Relaxed structures from a DFT study of these cases, among others:
- the reaction Hf* + 4 F* + 3 SiI4(g) → Hf vacancy + HfFI3(g) + 3 SiFI3(g) at a top Hf atom (originally bonded to 6 F) on HfF4(100)
- the reaction HfI2* + F* + SiI4(g) → HfI3* + SiFI3(g) at a top Hf atom (originally bonded to 6 F) on HfF4(100)
- the etch reaction HfF4(s) + 3 HI(g) → HfFI3(g) + 3 HF(g) of bulk HfF4 (C2/c)
- a top Hf atom (originally bonded to 6 F) carrying 3 I (the surface has 3 F fewer) on HfF4(100)
- a top Hf atom (originally bonded to 6 F) carrying 2 I (the surface has 2 F fewer) on HfF4(100)
- the reaction Hf* + 4 F* + 3 HI(g) → Hf vacancy + HfFI3(g) + 3 HF(g) at a top Hf atom (originally bonded to 6 F) on HfF4(100)
- the reaction HfI2* + F* + HI(g) → HfI3* + HF(g) at a top Hf atom (originally bonded to 6 F) on HfF4(100)
- the reaction HfI3* + F* → Hf vacancy + HfFI3(g) at a top Hf atom (originally bonded to 6 F) on HfF4(100)

They can include metastable forms and reference structures, such as a clean host or a free molecule. Learned potentials proposed many of the starting structures, and made any amorphous part.

A slab (F125Hf32I3), relaxed in r2SCAN+rVV10 with the first 54 atoms held:
160
Lattice="12.5099 0 0 -3.1301 12.1119 0 0 0 32.5" pbc="T T F"
F 6.862 3.337 6
F -0.847 4.198 6.009
F -0.958 9.393 6
F 3.844 10.254 6.009
F 12.185 1.041 6.611
F 3.534 3.062 6.595
F 4.365 7.097 6.611
F 8.224 9.118 6.595
F 9.27 5.714 6.898
F 1.45 11.769 6.898
F 7.005 0.626 7.086
F -0.815 6.682 7.086
F 9.272 3.13 7.294
F 1.452 9.186 7.294
Hf 7.364 2.529 7.61
Hf 10.753 4.718 7.566
Hf -0.456 8.585 7.61
Hf 2.933 10.774 7.566
F 1.586 2.205 8.095
F 6.276 8.261 8.095
F 4.196 5.037 8.199
F 8.885 11.093 8.199
F 5.468 2.561 8.308
F 10.158 8.617 8.308
F 11.482 2.902 8.389
F 3.661 8.958 8.389
Hf -0.117 1.059 8.47
Hf 3.429 3.119 8.461
Hf 4.573 7.115 8.47
Hf 8.118 9.175 8.461
F 7.421 4.031 8.985
F -0.319 5.206 9.028
F -0.399 10.087 8.985
F 4.371 11.262 9.028
F 1.973 4.347 9.243
F 6.662 10.404 9.243
F 10.512 0.708 9.254
F 3.602 1.217 9.28
F 8.157 1.512 9.276
F 6.129 6.044 9.302
F 2.691 6.764 9.254
F 8.292 7.274 9.28
F 0.337 7.568 9.277
F -1.691 12.1 9.302
F 9.638 5.04 9.384
F 1.818 11.096 9.384
F 0.243 1.979 10.409
F 4.248 3.604 10.396
Hf 7.881 5.522 10.368
Hf 1.084 5.927 10.354
F 4.932 8.034 10.41
F 8.938 9.661 10.396
Hf 0.06 11.578 10.368
Hf 5.774 11.983 10.354
F 7.164 0.313 11.43
F 8.658 3.905 11.447
F 6.283 4.603 11.425
F 2.78 5.403 11.422
F -0.672 6.353 11.402
F 0.853 9.968 11.447
F -1.534 10.653 11.406
F 7.47 11.46 11.422
F 4.666 0.39 11.513
F 2.282 0.919 11.509
F 9.43 1.51 11.524
F 0.61 4.206 11.457
F 9.335 6.447 11.518
F 6.97 6.976 11.523
F 1.636 7.571 11.493
F 5.303 10.259 11.455
Hf 0.91 2.273 12.331
F 2.779 3.082 12.342
Hf 4.384 4.425 12.315
Hf 5.61 8.329 12.341
Hf 9.075 10.481 12.304
F 0 0.391 12.366
F 4.689 6.448 12.367
F 7.477 9.137 12.353
F 11.416 2.581 12.713
F 3.615 8.633 12.704
F 9.856 8.624 12.72
F 5.172 2.575 12.751
F -0.256 8.11 13.044
Hf 5.971 0.708 13.133
F 7.555 2.074 13.134
Hf 9.418 2.883 13.125
F 10.327 4.76 13.058
Hf 10.648 6.77 13.11
Hf 1.618 8.915 13.1
F 2.528 10.808 13.072
F 0.889 3.598 13.944
F -0.227 5.769 13.94
F 5.62 9.678 13.944
F -2.109 10.798 13.897
F 4.037 0.525 13.987
F 9.764 0.978 14.022
F 1.668 1.232 13.997
F 8.049 4.256 13.961
F 5.656 4.783 13.96
F 3.163 4.853 13.987
F 1.91 7.01 13.987
F 0.263 10.226 13.969
F 7.893 10.921 14
F 4.483 11.848 13.979
F 8.736 6.61 14.075
F 6.311 7.278 14.054
F 10.088 3.242 15.04
F -1.66 7.552 15.001
F 2.372 9.226 15.006
Hf -0.662 11.722 15.045
F 6.078 1.452 15.071
Hf 1.426 5.26 15.068
Hf 7.116 5.686 15.13
Hf 6.167 11.334 15.1
F 0.684 0.077 16.012
F 2.218 3.633 16.128
F 6.714 3.869 16.127
F 1.141 11.242 16.098
F 8.383 0.808 16.177
F -0.189 4.43 16.172
F 8.846 5.22 16.23
F 5.342 6.072 16.245
F 0.53 6.803 16.162
F 6.956 9.711 16.168
F -1.042 10.026 16.175
F 4.553 10.486 16.161
F 2.824 6.021 16.38
F 2.894 1.081 16.451
F 7.455 7.229 16.526
F 7.531 12.064 16.452
F 9.608 8.623 16.847
Hf -0.889 8.088 16.933
Hf 2.658 10.154 16.928
Hf 6.937 1.996 16.999
F 11.312 2.261 17.038
Hf 10.441 4.126 16.99
F 3.641 8.283 17.069
F 4.898 2.451 17.2
F 0.976 8.949 17.183
F 6.21 0.061 17.261
F 8.749 2.966 17.349
F 10.853 6.185 17.279
Hf 12.18 0.521 17.843
Hf 2.963 2.576 17.802
Hf 7.836 8.738 17.843
Hf 4.106 6.482 17.963
F 0.997 2.251 18.074
F 3.458 4.471 18.204
F 8.523 10.585 18.222
F -1.808 11.939 18.532
F 10.672 4.103 18.847
F -1.048 8.326 18.78
F 2.541 10.179 18.799
F 6.917 1.942 18.87
F 8.695 7.758 19.187
I 6.259 5.372 19.326
F 11.179 0.861 19.398
I 5.546 9.149 19.37
F 3.352 1.94 19.514
I 2.197 6.888 19.847

A slab (F125Hf32I3), relaxed in r2SCAN+rVV10 with the first 54 atoms held:
160
Lattice="12.5099 0 0 -3.1301 12.1119 0 0 0 32.5" pbc="T T F"
F 6.862 3.337 6
F -0.847 4.198 6.009
F -0.958 9.393 6
F 3.844 10.254 6.009
F 12.185 1.041 6.611
F 3.534 3.062 6.595
F 4.365 7.097 6.611
F 8.224 9.118 6.595
F 9.27 5.714 6.898
F 1.45 11.769 6.898
F 7.005 0.626 7.086
F -0.815 6.682 7.086
F 9.272 3.13 7.294
F 1.452 9.186 7.294
Hf 7.364 2.529 7.61
Hf 10.753 4.718 7.566
Hf -0.456 8.585 7.61
Hf 2.933 10.774 7.566
F 1.586 2.205 8.095
F 6.276 8.261 8.095
F 4.196 5.037 8.199
F 8.885 11.093 8.199
F 5.468 2.561 8.308
F 10.158 8.617 8.308
F 11.482 2.902 8.389
F 3.661 8.958 8.389
Hf -0.117 1.059 8.47
Hf 3.429 3.119 8.461
Hf 4.573 7.115 8.47
Hf 8.118 9.175 8.461
F 7.421 4.031 8.985
F -0.319 5.206 9.028
F -0.399 10.087 8.985
F 4.371 11.262 9.028
F 1.973 4.347 9.243
F 6.662 10.404 9.243
F 10.512 0.708 9.254
F 3.602 1.217 9.28
F 8.157 1.512 9.276
F 6.129 6.044 9.302
F 2.691 6.764 9.254
F 8.292 7.274 9.28
F 0.337 7.568 9.277
F -1.691 12.1 9.302
F 9.638 5.04 9.384
F 1.818 11.096 9.384
F 0.243 1.979 10.409
F 4.248 3.604 10.396
Hf 7.881 5.522 10.368
Hf 1.084 5.927 10.354
F 4.932 8.034 10.41
F 8.938 9.661 10.396
Hf 0.06 11.578 10.368
Hf 5.774 11.983 10.354
F 7.177 0.301 11.446
F 8.676 3.902 11.435
F 6.289 4.603 11.419
F 2.777 5.4 11.424
F -0.651 6.358 11.437
F 0.836 9.943 11.427
F -1.533 10.66 11.415
F 7.46 11.454 11.421
F 4.662 0.4 11.501
F 2.286 0.931 11.506
F 9.452 1.523 11.496
F 0.609 4.203 11.462
F 9.356 6.422 11.524
F 6.977 6.98 11.516
F 1.629 7.558 11.52
F 5.301 10.252 11.452
F 0.001 0.382 12.341
Hf 0.915 2.275 12.337
Hf 4.386 4.432 12.311
F 4.69 6.452 12.349
Hf 5.605 8.33 12.334
Hf 9.068 10.475 12.303
F 2.786 3.087 12.361
F 7.475 9.132 12.364
F 5.176 2.584 12.718
F 11.433 2.561 12.747
F 3.61 8.62 12.719
F 9.877 8.612 12.708
F 2.518 10.806 13.005
Hf 5.943 0.721 13.13
F 7.56 2.054 13.109
Hf 9.422 2.871 13.106
F 10.366 4.744 13.085
Hf 10.665 6.759 13.142
F -0.246 8.098 13.124
Hf 1.616 8.926 13.102
F 8.063 4.246 13.902
F 5.67 4.804 13.935
F 5.57 9.695 13.937
F 0.242 10.263 13.917
F -2.159 10.779 13.91
F 4.042 0.511 14
F 9.699 0.931 13.962
F 1.636 1.206 13.99
F 0.937 3.619 13.969
F 3.189 4.871 14.009
F -0.206 5.784 14.031
F 8.741 6.606 14.008
F 6.326 7.3 14.031
F 7.857 10.93 13.982
F 1.937 7.031 14.062
F 4.37 11.832 14.068
F 6.046 1.582 15.026
F 10.098 3.151 15.033
F 2.337 9.305 15.004
Hf -0.705 11.698 15.048
Hf 1.487 5.259 15.134
Hf 7.163 5.691 15.08
F -1.718 7.532 15.075
Hf 6.115 11.338 15.078
F 0.682 0.022 16.069
F 6.746 3.905 16.058
F 8.92 5.149 16.127
F 6.972 9.712 16.093
F -1.087 9.918 16.109
F 8.347 0.841 16.153
F 2.298 3.639 16.195
F -0.136 4.401 16.202
F 5.458 6.174 16.23
F 1.006 11.211 16.154
F 2.888 1.138 16.331
F 0.602 6.804 16.254
F 4.578 10.492 16.276
F 7.712 7.214 16.393
F 7.498 12.087 16.391
F 2.95 5.977 16.494
Hf 2.614 10.215 16.939
Hf 6.902 2.051 16.964
Hf 10.471 4.07 16.976
Hf -0.865 8.049 16.993
F 6.096 0.144 17.071
F 11.372 2.231 17.089
F 3.475 8.342 17.11
F 4.859 2.646 17.188
F 9.635 8.647 17.223
F 8.742 2.957 17.348
F 10.859 6.138 17.252
F 0.95 8.994 17.297
Hf 7.712 8.698 17.787
Hf 12.052 0.361 17.882
Hf 2.951 2.47 17.854
F 5.79 8.148 17.943
Hf 4.287 6.641 17.989
F 1.076 1.803 18.126
F 7.885 10.608 18.347
F -2.176 11.355 18.524
F 6.908 1.797 18.82
F 10.635 4.1 18.841
F 2.64 10.38 18.799
F -0.901 8.063 18.864
F 3.578 1.359 19.222
I 6.266 5.057 19.16
I 2.268 4.737 19.346
F 11.222 0.936 19.465
F 8.086 8.006 19.484
I 3.76 7.864 20.392
